Relaxed structures from a DFT study of these cases:
- tricarbonyl(trimethylenemethane)ruthenium adsorbed on a full inhibitor layer of methanesulfonic acid (bound by MeSO3H + NH2* → CH3SO3* + NH3; 3.4 per nm²) on amorphous Si3N4 with 4.3 NH2 and 4.3 NH per nm²
- the reaction [CH3O3S]* + Ru(tmm)(CO)3 → [CH3O3S]Ru(tmm)(CO)2* + CO (Ru(tmm)(CO)3 = tricarbonyl(trimethylenemethane)ruthenium) at a full inhibitor layer of methanesulfonic acid (bound by MeSO3H + NH2* → CH3SO3* + NH3; 3.4 per nm²) on amorphous Si3N4 with 4.3 NH2 and 4.3 NH per nm²
- the reaction N-H* + Ru(tmm)(CO)3 → N-Ru(CO)3(tmm·H)* (Ru(tmm)(CO)3 = tricarbonyl(trimethylenemethane)ruthenium) at a full inhibitor layer of methanesulfonic acid (bound by MeSO3H + NH2* → CH3SO3* + NH3; 3.4 per nm²) on amorphous Si3N4 with 4.3 NH2 and 4.3 NH per nm²
- the reaction Ru(tmm)(CO)3 → Ru(tmm)(CO)2* + CO (Ru(tmm)(CO)3 = tricarbonyl(trimethylenemethane)ruthenium) at a full inhibitor layer of methanesulfonic acid (bound by MeSO3H + NH2* → CH3SO3* + NH3; 3.4 per nm²) on amorphous Si3N4 with 4.3 NH2 and 4.3 NH per nm²
- tricarbonyl(trimethylenemethane)ruthenium adsorbed on a full inhibitor layer of methanesulfonic acid (bound by MeSO3H + NH2* → CH3SO3* + NH3; 3.4 per nm²), less one molecule per cell, on amorphous Si3N4 with 4.3 NH2 and 4.3 NH per nm²
- the reaction N-H* + Ru(tmm)(CO)3 → N-Ru(CO)3(tmm·H)* (Ru(tmm)(CO)3 = tricarbonyl(trimethylenemethane)ruthenium) at a full inhibitor layer of methanesulfonic acid (bound by MeSO3H + NH2* → CH3SO3* + NH3; 3.4 per nm²), less one molecule per cell, on amorphous Si3N4 with 4.3 NH2 and 4.3 NH per nm²
- the reaction [CH3O3S]* + Ru(tmm)(CO)3 → [CH3O3S]Ru(tmm)(CO)2* + CO (Ru(tmm)(CO)3 = tricarbonyl(trimethylenemethane)ruthenium) at a full inhibitor layer of methanesulfonic acid (bound by MeSO3H + NH2* → CH3SO3* + NH3; 3.4 per nm²), less one molecule per cell, on amorphous Si3N4 with 4.3 NH2 and 4.3 NH per nm²
- the reaction Ru(tmm)(CO)3 → Ru(tmm)(CO)2* + CO (Ru(tmm)(CO)3 = tricarbonyl(trimethylenemethane)ruthenium) at a full inhibitor layer of methanesulfonic acid (bound by MeSO3H + NH2* → CH3SO3* + NH3; 3.4 per nm²), less one molecule per cell, on amorphous Si3N4 with 4.3 NH2 and 4.3 NH per nm²

They can include metastable forms and reference structures, such as a clean host or a free molecule. Learned potentials proposed many of the starting structures, and made any amorphous part.

A slab (C10H37N43O12RuS3Si31), relaxed in r2SCAN+rVV10 with the first 39 atoms held:
137
Lattice="10.7284 0 0 0.5929 10.8538 0 0 0 27.5" pbc="T T F"
H 2.188 4.547 6
H 5.754 2.33 6.18
H 10.494 4.261 6.169
H 3.997 7.335 6.398
H 6.981 8.052 6.417
H 3.483 2.948 6.589
H 6.258 10.457 6.727
H 5.228 4.859 6.786
Si 1.007 4.577 6.898
H 1.956 8.568 7.009
H 10.335 1.802 7.178
N 3.734 6.919 7.282
Si 5.192 1.868 7.478
N 3.711 2.662 7.536
N 8.811 6.255 7.483
H 2.967 10.382 7.474
N 5.474 0.144 7.553
H 8.732 0.884 7.605
H 11.187 8.916 7.608
N 0.959 6.191 7.706
Si 7.428 7.49 7.714
N 8.138 0.096 7.828
Si 4.791 5.75 7.882
Si 2.231 7.385 7.867
N 10.335 8.554 8.019
N 1.193 3.546 8.275
Si 10.277 6.88 8.401
N 3.258 10.443 8.433
Si 10.619 2.415 8.501
N 6.178 6.616 8.522
Si 6.697 0.455 8.707
N 6.376 2.136 8.839
Si 2.889 3.427 8.774
Si 9.291 9.658 8.783
Si 8.696 4.95 8.914
N 7.897 8.588 8.904
N 9.094 3.269 8.985
N 3.942 4.813 9.137
N 2.371 7.853 9.543
N 0.543 1.133 9.548
Si 2.265 0.798 9.616
Si 3.486 9.263 9.633
Si 7.5 3.027 9.841
N 9.796 5.961 9.786
N 7.273 4.74 9.892
N 3.06 2.275 10.018
N 4.983 8.634 10.017
Si 6.641 8.921 10.035
Si 6.42 6.196 10.209
N 7.103 10.532 10.344
N 9.648 10.519 10.308
Si 3.931 5.092 10.829
N 3.439 10.565 10.803
Si 10.535 0.254 10.881
Si 1.96 7.08 11.106
N 7.045 7.582 11.078
N 5.012 6.289 11.243
N 2.313 5.347 11.322
Si 10.035 5.751 11.448
N 7.798 2.466 11.456
Si 8.43 10.342 11.506
Si 3.666 2.449 11.641
N 4.64 3.793 11.609
Si 4.703 7.946 11.625
N 0.979 9.669 11.581
N 11.102 7.062 11.729
N 10.52 4.106 11.79
N 3.037 7.995 12.145
N 4.752 1.267 12.246
N 10.514 1.35 12.248
Si 9.441 2.752 12.282
Si 1.426 4.233 12.336
Si 4.391 10.706 12.258
Si 10.645 8.578 12.421
N 8.959 8.857 12.357
H 5.146 3.992 12.47
N 8.75 6.032 12.545
Si 7.943 7.503 12.489
Si 6.477 1.775 12.567
N 2.224 2.72 12.631
N 5.279 9.271 12.603
Si 2.133 9.369 12.844
N 7.421 0.394 12.883
Si 1.282 1.37 13.212
H 8.482 5.302 13.2
N 2.946 10.835 13.301
H 5.563 9.148 13.566
N 6.204 2.881 13.835
O 1.203 4.969 13.848
H 8.025 10.745 13.757
N 9.066 3.18 13.901
O 6.998 7.568 13.888
N 0.855 8.822 13.851
H 3.506 6.524 13.968
H 6.959 3.439 14.212
H 4.05 4.846 14.344
H 9.784 3.73 14.358
H 8.805 2.42 14.52
H 5.503 2.654 14.526
C 3.556 5.74 14.725
H 0.945 8.211 14.653
O 0.829 1.711 14.787
S 1.916 5.324 15.198
O 7.257 5.492 15.16
H 9.516 7.093 15.242
S 7.169 6.915 15.318
O 6.54 10.262 15.292
O 9.525 0.601 15.613
H 4.068 6.105 15.616
O 1.248 6.491 15.703
H 8.736 8.625 15.773
S 0.176 0.85 15.944
C 8.73 7.538 15.851
O 1.942 4.158 16.026
O 6.119 7.454 16.125
C 5.938 0.045 16.248
H 3.542 1.889 16.208
O 1.62 10.6 16.265
H 4.312 3.404 16.902
H 8.854 7.225 16.887
C 4.097 2.35 17.018
H 10.451 2.926 16.963
O 7.966 3.179 17.078
C 0.245 2.02 17.254
C 7.18 2.389 17.336
H 1.286 2.234 17.475
H 3.815 10.759 17.634
Ru 5.805 1.138 17.786
H 10.478 1.54 18.098
C 3.927 1.832 18.342
C 3.771 0.413 18.418
C 6.852 0.039 18.961
C 4.783 2.413 19.329
H 5.024 3.466 19.255
H 4.36 10.797 19.393
O 8.051 10.229 19.667
H 4.792 1.988 20.326

A slab (C10H37N43O12RuS3Si31), relaxed in r2SCAN+rVV10 with the first 39 atoms held:
137
Lattice="10.7284 0 0 0.5929 10.8538 0 0 0 27.5" pbc="T T F"
H 2.188 4.547 6
H 5.754 2.33 6.18
H 10.494 4.261 6.169
H 3.997 7.335 6.398
H 6.981 8.052 6.417
H 3.483 2.948 6.589
H 6.258 10.457 6.727
H 5.228 4.859 6.786
Si 1.007 4.577 6.898
H 1.956 8.568 7.009
H 10.335 1.802 7.178
N 3.734 6.919 7.282
Si 5.192 1.868 7.478
N 3.711 2.662 7.536
N 8.811 6.255 7.483
H 2.967 10.382 7.474
N 5.474 0.144 7.553
H 8.732 0.884 7.605
H 11.187 8.916 7.608
N 0.959 6.191 7.706
Si 7.428 7.49 7.714
N 8.138 0.096 7.828
Si 4.791 5.75 7.882
Si 2.231 7.385 7.867
N 10.335 8.554 8.019
N 1.193 3.546 8.275
Si 10.277 6.88 8.401
N 3.258 10.443 8.433
Si 10.619 2.415 8.501
N 6.178 6.616 8.522
Si 6.697 0.455 8.707
N 6.376 2.136 8.839
Si 2.889 3.427 8.774
Si 9.291 9.658 8.783
Si 8.696 4.95 8.914
N 7.897 8.588 8.904
N 9.094 3.269 8.985
N 3.942 4.813 9.137
N 2.371 7.853 9.543
Si 2.263 0.796 9.615
N 0.541 1.137 9.554
Si 3.486 9.262 9.637
Si 7.498 3.028 9.845
N 9.801 5.957 9.788
N 7.275 4.741 9.892
N 3.072 2.267 10.004
N 4.981 8.638 10.029
Si 6.639 8.919 10.038
Si 6.419 6.196 10.21
N 7.1 10.532 10.346
N 9.64 10.521 10.311
Si 3.93 5.093 10.826
N 3.428 10.566 10.811
Si 10.522 0.264 10.883
Si 1.96 7.072 11.1
N 7.05 7.581 11.078
N 5.012 6.288 11.233
N 2.302 5.341 11.288
N 7.796 2.469 11.462
Si 10.036 5.755 11.454
Si 8.421 10.344 11.514
Si 3.677 2.445 11.619
N 4.653 3.79 11.598
Si 4.693 7.935 11.638
N 0.963 9.687 11.601
N 11.104 7.064 11.737
N 10.527 4.119 11.828
N 3.027 7.992 12.132
N 4.746 1.263 12.241
N 10.497 1.361 12.253
Si 9.425 2.767 12.293
Si 1.446 4.232 12.323
Si 4.388 10.701 12.265
Si 10.643 8.579 12.427
N 8.96 8.861 12.365
H 5.028 4.067 12.5
N 8.748 6.036 12.549
Si 7.939 7.507 12.493
Si 6.461 1.783 12.578
N 2.229 2.705 12.591
N 5.268 9.262 12.614
Si 2.136 9.353 12.83
N 7.397 0.393 12.889
Si 1.279 1.373 13.175
H 8.484 5.288 13.187
N 2.93 10.828 13.312
H 5.512 9.129 13.588
H 8.033 10.772 13.778
N 6.211 2.827 13.894
N 9.027 3.235 13.894
O 1.331 4.922 13.889
O 7.016 7.585 13.903
N 0.873 8.781 13.866
O 3.745 5.353 14.133
H 6.817 3.592 14.15
H 5.299 2.891 14.317
H 9.774 3.696 14.398
H 8.595 2.55 14.503
H 1.046 8.029 14.524
O 0.878 1.796 14.752
S 2.497 5.38 14.845
H 9.568 6.88 15.076
O 7.166 5.53 15.233
S 7.229 6.96 15.34
O 5.917 10.661 15.259
O 9.579 0.546 15.419
O 2.067 6.597 15.471
H 2.829 3.188 15.604
H 9.006 8.503 15.604
C 8.888 7.427 15.728
H 1.858 10.029 15.789
S 10.767 1.163 15.93
C 2.518 4.121 16.071
O 6.324 7.647 16.206
C 5.725 0.035 16.31
H 1.528 4.012 16.507
H 6.901 2.874 16.554
C 1.723 10.787 16.557
H 2.072 0.409 16.824
H 3.24 4.453 16.816
H 9.056 7.145 16.767
O 10.637 2.216 16.897
H 4.614 2.672 17.393
H 1.236 10.365 17.434
C 7.258 2.485 17.5
H 8.329 2.513 17.654
Ru 6.335 0.506 18.049
O 9.523 9.751 18.112
C 8.54 10.339 18.062
C 5.002 2.279 18.324
C 6.383 2.507 18.626
C 5.857 10.077 18.987
H 4.292 2.188 19.137
O 5.198 9.342 19.564
C 6.86 1.822 19.788
H 7.92 1.852 20.009
H 6.197 1.71 20.637

A slab (C3H31N43O9S3Si31), relaxed in r2SCAN+rVV10 with the first 39 atoms held:
120
Lattice="10.7284 0 0 0.5929 10.8538 0 0 0 25" pbc="T T F"
H 2.188 4.547 6
H 5.754 2.33 6.18
H 10.494 4.261 6.169
H 3.997 7.335 6.398
H 6.981 8.052 6.418
H 3.483 2.948 6.589
H 6.258 10.457 6.727
H 5.228 4.859 6.786
Si 1.007 4.577 6.898
H 1.956 8.568 7.009
H 10.335 1.802 7.179
N 3.734 6.919 7.282
Si 5.192 1.868 7.478
N 3.711 2.662 7.536
N 8.811 6.255 7.483
H 2.967 10.382 7.474
N 5.474 0.144 7.553
H 8.732 0.884 7.606
H 11.187 8.916 7.608
N 0.959 6.191 7.706
Si 7.428 7.49 7.714
N 8.138 0.096 7.828
Si 4.791 5.75 7.882
Si 2.231 7.385 7.867
N 10.335 8.554 8.019
N 1.193 3.546 8.275
Si 10.277 6.88 8.401
N 3.258 10.443 8.433
Si 10.619 2.415 8.501
N 6.178 6.616 8.522
Si 6.697 0.455 8.707
N 6.376 2.136 8.839
Si 2.889 3.427 8.774
Si 9.291 9.658 8.783
Si 8.696 4.95 8.914
N 7.897 8.588 8.904
N 9.094 3.269 8.985
N 3.942 4.813 9.137
N 2.371 7.853 9.543
Si 2.261 0.795 9.615
N 0.538 1.136 9.556
Si 3.486 9.261 9.638
Si 7.497 3.03 9.846
N 9.8 5.959 9.788
N 7.275 4.743 9.89
N 3.069 2.267 10.005
N 4.981 8.636 10.029
Si 6.638 8.921 10.037
Si 6.42 6.197 10.209
N 9.638 10.509 10.314
N 7.1 10.533 10.35
Si 3.935 5.089 10.827
N 3.425 10.565 10.811
Si 10.516 0.26 10.884
Si 1.967 7.068 11.099
N 7.047 7.584 11.08
N 5.014 6.286 11.233
N 2.308 5.338 11.289
N 7.795 2.481 11.466
Si 10.042 5.755 11.451
Si 8.418 10.324 11.521
Si 3.674 2.443 11.62
N 4.653 3.786 11.602
Si 4.7 7.933 11.64
N 0.964 9.69 11.614
N 11.113 7.06 11.733
N 10.536 4.119 11.817
N 3.032 7.992 12.13
N 4.744 1.261 12.242
N 10.484 1.362 12.251
Si 9.427 2.781 12.287
Si 1.45 4.23 12.323
Si 4.385 10.7 12.264
Si 10.652 8.569 12.43
N 8.972 8.848 12.368
H 5.023 4.056 12.509
N 8.755 6.032 12.547
Si 7.945 7.499 12.492
Si 6.461 1.778 12.572
N 2.225 2.699 12.594
N 5.261 9.265 12.618
Si 2.141 9.348 12.836
N 7.34 0.348 12.886
Si 1.27 1.368 13.172
H 8.501 5.284 13.191
N 2.93 10.827 13.316
H 5.56 9.134 13.575
H 7.691 0.093 13.797
N 6.226 2.814 13.892
N 9.038 3.277 13.879
O 1.336 4.914 13.891
O 6.998 7.573 13.882
N 0.883 8.761 13.872
O 3.746 5.368 14.128
H 6.817 3.588 14.155
H 5.349 2.81 14.387
H 9.786 3.738 14.381
H 8.563 2.643 14.508
H 1.061 7.999 14.518
O 0.849 1.772 14.747
S 2.505 5.36 14.851
O 7.181 5.525 15.217
H 9.513 7.007 15.159
O 9.485 0.572 15.315
S 7.164 6.955 15.327
H 2.837 3.147 15.536
O 2.06 6.556 15.508
H 8.838 8.588 15.684
C 8.779 7.506 15.791
H 1.663 10.005 15.832
S 10.652 1.185 15.882
C 2.552 4.067 16.041
O 6.182 7.596 16.141
H 1.572 3.959 16.503
C 1.534 10.786 16.58
O 10.487 2.256 16.819
H 3.303 4.365 16.771
H 8.92 7.21 16.83
H 1.89 0.37 16.879
H 0.996 10.404 17.447

A slab (C10H37N43O12RuS3Si31), relaxed in r2SCAN+rVV10 with the first 39 atoms held:
137
Lattice="10.7284 0 0 0.5929 10.8538 0 0 0 27.5" pbc="T T F"
H 2.188 4.547 6
H 5.754 2.33 6.18
H 10.494 4.261 6.169
H 3.997 7.335 6.398
H 6.981 8.052 6.417
H 3.483 2.948 6.589
H 6.258 10.457 6.727
H 5.228 4.859 6.786
Si 1.007 4.577 6.898
H 1.956 8.568 7.009
H 10.335 1.802 7.178
N 3.734 6.919 7.282
Si 5.192 1.868 7.478
N 3.711 2.662 7.536
N 8.811 6.255 7.483
H 2.967 10.382 7.474
N 5.474 0.144 7.553
H 8.732 0.884 7.605
H 11.187 8.916 7.608
N 0.959 6.191 7.706
Si 7.428 7.49 7.714
N 8.138 0.096 7.828
Si 4.791 5.75 7.882
Si 2.231 7.385 7.867
N 10.335 8.554 8.019
N 1.193 3.546 8.275
Si 10.277 6.88 8.401
N 3.258 10.443 8.433
Si 10.619 2.415 8.501
N 6.178 6.616 8.522
Si 6.697 0.455 8.707
N 6.376 2.136 8.839
Si 2.889 3.427 8.774
Si 9.291 9.658 8.783
Si 8.696 4.95 8.914
N 7.897 8.588 8.904
N 9.094 3.269 8.985
N 3.942 4.813 9.137
N 2.371 7.853 9.543
Si 2.273 0.802 9.612
N 0.553 1.148 9.558
Si 3.482 9.262 9.637
N 9.799 5.958 9.786
Si 7.49 3.029 9.855
N 7.276 4.744 9.898
N 3.095 2.271 10.002
N 4.981 8.642 10.022
Si 6.637 8.923 10.035
Si 6.418 6.2 10.213
N 7.104 10.533 10.341
N 9.647 10.544 10.297
Si 3.932 5.088 10.826
N 3.433 10.569 10.802
Si 10.529 0.272 10.885
Si 1.966 7.072 11.101
N 7.027 7.591 11.091
N 5.005 6.29 11.231
N 2.309 5.34 11.301
N 7.761 2.477 11.488
Si 10.03 5.762 11.453
Si 8.435 10.336 11.495
Si 3.674 2.457 11.626
N 4.662 3.804 11.65
Si 4.703 7.943 11.632
N 0.967 9.689 11.589
N 11.109 7.06 11.728
N 10.507 4.121 11.826
N 3.036 8.001 12.121
N 4.737 1.262 12.23
N 10.492 1.371 12.255
Si 9.413 2.768 12.303
Si 1.428 4.236 12.324
N 8.977 8.855 12.314
Si 4.375 10.701 12.256
Si 10.652 8.578 12.415
Si 7.948 7.526 12.494
Si 6.445 1.718 12.597
N 2.214 2.711 12.559
H 4.923 4.156 12.568
N 8.749 6.051 12.552
N 5.265 9.275 12.617
Si 2.132 9.35 12.828
N 7.396 0.35 12.88
H 8.39 5.275 13.101
Si 1.283 1.389 13.171
N 2.918 10.832 13.29
H 5.542 9.152 13.584
H 8.082 10.755 13.78
N 9.003 3.218 13.912
O 1.28 4.94 13.877
O 7.11 7.706 13.946
N 0.87 8.774 13.852
N 6.2 2.574 14.11
H 5.268 2.967 14.206
H 6.845 3.347 14.258
H 9.746 3.703 14.402
H 8.666 2.479 14.523
O 3.625 4.622 14.519
O 6.525 5.395 14.461
H 1.047 8.02 14.503
O 0.976 1.837 14.762
S 2.422 5.305 14.906
H 3.762 0.34 15.102
O 9.702 0.476 15.069
O 2.471 6.73 15.057
S 6.77 6.665 15.086
H 9.054 6.222 15.311
S 10.728 1.143 15.808
H 1.994 10.12 15.848
C 4.406 0.116 15.943
H 3.613 2.646 15.868
O 5.753 7.272 15.882
C 8.278 6.581 15.987
H 5.202 9.919 16.122
C 7.325 0 16.204
Ru 6.175 1.476 16.19
H 1.598 3.575 16.291
C 1.749 4.644 16.388
H 8.505 7.575 16.365
O 8.408 9.835 16.454
H 0.802 5.147 16.574
C 1.617 10.812 16.598
O 10.38 2.17 16.743
C 4.203 2.389 16.739
H 8.119 5.867 16.794
C 7.269 2.801 16.963
H 1.834 0.474 17.107
C 4.371 1.008 17.058
H 2.462 4.879 17.176
H 0.972 10.295 17.307
H 4.248 3.128 17.53
O 7.838 3.615 17.551
O 3.499 8.446 17.832
C 3.521 7.324 17.934
C 5.36 0.747 18.066
H 6.202 10.571 18.292
H 5.464 1.445 18.889

A slab (C9H37N43O11RuS3Si31), relaxed in r2SCAN+rVV10 with the first 39 atoms held:
135
Lattice="10.7284 0 0 0.5929 10.8538 0 0 0 27.5" pbc="T T F"
H 2.188 4.547 6
H 5.754 2.33 6.18
H 10.494 4.261 6.169
H 3.997 7.335 6.398
H 6.981 8.052 6.417
H 3.483 2.948 6.589
H 6.258 10.457 6.727
H 5.228 4.859 6.786
Si 1.007 4.577 6.898
H 1.956 8.568 7.009
H 10.335 1.802 7.178
N 3.734 6.919 7.282
Si 5.192 1.868 7.478
N 3.711 2.662 7.536
N 8.811 6.255 7.483
H 2.967 10.382 7.474
N 5.474 0.144 7.553
H 8.732 0.884 7.605
H 11.187 8.916 7.608
N 0.959 6.191 7.706
Si 7.428 7.49 7.714
N 8.138 0.096 7.828
Si 4.791 5.75 7.882
Si 2.231 7.385 7.867
N 10.335 8.554 8.019
N 1.193 3.546 8.275
Si 10.277 6.88 8.401
N 3.258 10.443 8.433
Si 10.619 2.415 8.501
N 6.178 6.616 8.522
Si 6.697 0.455 8.707
N 6.376 2.136 8.839
Si 2.889 3.427 8.774
Si 9.291 9.658 8.783
Si 8.696 4.95 8.914
N 7.897 8.588 8.904
N 9.094 3.269 8.985
N 3.942 4.813 9.137
N 2.371 7.853 9.543
Si 2.272 0.801 9.612
N 0.552 1.147 9.557
Si 3.482 9.262 9.637
N 9.799 5.959 9.787
Si 7.49 3.029 9.855
N 7.276 4.744 9.898
N 3.094 2.27 10.001
N 4.981 8.642 10.021
Si 6.637 8.924 10.035
Si 6.419 6.2 10.213
N 7.105 10.533 10.343
N 9.647 10.538 10.299
Si 3.933 5.089 10.826
N 3.43 10.569 10.802
Si 10.528 0.271 10.885
Si 1.966 7.073 11.101
N 7.029 7.591 11.09
N 5.006 6.29 11.233
N 2.311 5.341 11.301
N 7.762 2.475 11.487
Si 10.03 5.762 11.455
Si 8.435 10.333 11.499
Si 3.675 2.456 11.623
N 4.663 3.804 11.647
Si 4.703 7.943 11.632
N 0.966 9.69 11.596
N 11.11 7.06 11.73
N 10.51 4.123 11.829
N 3.037 8.003 12.12
N 4.737 1.261 12.228
N 10.493 1.373 12.251
Si 9.414 2.769 12.302
Si 1.431 4.237 12.324
N 8.977 8.852 12.322
Si 4.375 10.701 12.254
Si 10.652 8.576 12.42
Si 7.945 7.524 12.496
Si 6.445 1.716 12.594
N 2.217 2.712 12.557
H 4.923 4.152 12.566
N 8.748 6.05 12.553
N 5.264 9.276 12.616
Si 2.133 9.35 12.831
N 7.393 0.347 12.883
H 8.397 5.275 13.111
Si 1.283 1.392 13.167
N 2.919 10.835 13.293
H 5.548 9.153 13.58
H 8.089 10.764 13.788
N 9.001 3.222 13.908
O 1.297 4.937 13.88
O 7.091 7.694 13.94
N 0.872 8.771 13.856
N 6.199 2.568 14.108
H 5.265 2.959 14.206
H 6.84 3.343 14.262
H 9.739 3.709 14.402
H 8.656 2.489 14.52
O 3.644 4.607 14.515
O 6.594 5.378 14.527
H 1.052 8.017 14.506
O 0.967 1.847 14.756
S 2.45 5.31 14.894
O 9.696 0.477 15.026
O 2.513 6.734 15.023
H 3.854 0.134 15.073
S 6.803 6.673 15.114
H 9.108 6.319 15.311
H 3.521 2.461 15.735
S 10.701 1.155 15.783
O 5.78 7.264 15.913
H 1.988 10.15 15.86
C 5.073 10.839 15.945
C 8.331 6.672 15.989
Ru 6.151 1.48 16.203
H 5.34 9.813 16.176
C 7.387 0.08 16.333
H 1.633 3.605 16.317
H 8.529 7.685 16.334
C 1.777 4.678 16.39
C 4.095 2.271 16.635
H 0.828 5.18 16.565
C 1.582 10.835 16.601
O 10.327 2.184 16.707
O 8.517 9.964 16.669
H 8.208 5.98 16.822
C 4.345 0.919 17.014
C 7.169 2.872 16.963
H 1.777 0.511 17.13
H 2.488 4.932 17.174
H 0.924 10.309 17.292
H 4.066 3.036 17.401
O 7.717 3.709 17.537
C 5.307 0.774 18.071
H 6.21 10.63 18.359
H 5.323 1.514 18.863

A slab (C3H31N43O9S3Si31), relaxed in r2SCAN+rVV10 with the first 39 atoms held:
120
Lattice="10.7284 0 0 0.5929 10.8538 0 0 0 25" pbc="T T F"
H 2.188 4.547 6
H 5.754 2.33 6.18
H 10.494 4.261 6.169
H 3.997 7.335 6.398
H 6.981 8.052 6.418
H 3.483 2.948 6.589
H 6.258 10.457 6.727
H 5.228 4.859 6.786
Si 1.007 4.577 6.898
H 1.956 8.568 7.009
H 10.335 1.802 7.179
N 3.734 6.919 7.282
Si 5.192 1.868 7.478
N 3.711 2.662 7.536
N 8.811 6.255 7.483
H 2.967 10.382 7.474
N 5.474 0.144 7.553
H 8.732 0.884 7.606
H 11.187 8.916 7.608
N 0.959 6.191 7.706
Si 7.428 7.49 7.714
N 8.138 0.096 7.828
Si 4.791 5.75 7.882
Si 2.231 7.385 7.867
N 10.335 8.554 8.019
N 1.193 3.546 8.275
Si 10.277 6.88 8.401
N 3.258 10.443 8.433
Si 10.619 2.415 8.501
N 6.178 6.616 8.522
Si 6.697 0.455 8.707
N 6.376 2.136 8.839
Si 2.889 3.427 8.774
Si 9.291 9.658 8.783
Si 8.696 4.95 8.914
N 7.897 8.588 8.904
N 9.094 3.269 8.985
N 3.942 4.813 9.137
N 2.371 7.853 9.543
Si 2.263 0.799 9.614
N 0.543 1.143 9.556
Si 3.479 9.262 9.635
Si 7.497 3.027 9.847
N 9.803 5.951 9.793
N 7.273 4.741 9.893
N 3.069 2.273 10.013
N 4.978 8.644 10.026
Si 6.637 8.921 10.035
Si 6.418 6.197 10.212
N 7.1 10.532 10.341
N 9.641 10.534 10.301
Si 3.921 5.098 10.82
N 3.419 10.564 10.806
Si 10.521 0.27 10.883
Si 1.955 7.068 11.095
N 7.036 7.586 11.086
N 2.285 5.335 11.243
N 5.004 6.291 11.231
N 7.783 2.466 11.465
Si 10.029 5.762 11.467
Si 8.425 10.341 11.501
Si 3.661 2.451 11.636
N 4.621 3.808 11.635
Si 4.69 7.941 11.63
N 0.967 9.689 11.588
N 11.102 7.066 11.736
N 10.525 4.139 11.898
N 3.026 7.986 12.132
N 4.734 1.258 12.227
N 10.485 1.364 12.256
Si 9.409 2.768 12.319
Si 1.459 4.258 12.34
N 8.97 8.86 12.328
Si 4.372 10.702 12.255
Si 10.646 8.585 12.417
H 5.074 4.071 12.505
Si 7.945 7.524 12.494
Si 6.452 1.754 12.575
N 2.21 2.712 12.608
N 8.729 6.043 12.552
N 5.255 9.269 12.619
Si 2.133 9.354 12.826
N 7.381 0.363 12.88
Si 1.261 1.375 13.188
H 8.463 5.281 13.171
N 2.925 10.832 13.307
H 5.461 9.13 13.601
O 1.697 5.125 13.784
H 8.093 10.782 13.783
N 6.176 2.731 13.928
N 8.96 3.201 13.909
N 0.865 8.797 13.855
O 7.125 7.735 13.951
H 6.764 3.497 14.209
H 5.257 2.764 14.337
H 8.541 2.478 14.481
H 9.676 3.669 14.457
O 6.159 5.548 14.491
H 1 8.067 14.547
O 0.865 1.78 14.767
S 6.518 6.816 15.069
S 1.353 5.294 15.287
O 9.546 0.572 15.445
O 10.737 4.846 15.524
H 8.693 6.075 15.612
H 2.389 3.226 15.679
O 1.674 6.641 15.661
O 5.506 7.593 15.714
H 1.78 9.962 15.728
H 3.51 4.633 15.85
S 10.758 1.137 15.958
C 2.52 4.233 16.065
C 7.897 6.599 16.141
H 8.226 7.581 16.474
C 1.686 10.704 16.516
H 2.053 0.284 16.783
O 10.694 2.152 16.962
H 7.553 6.003 16.985
H 2.309 4.262 17.132
H 1.201 10.273 17.391
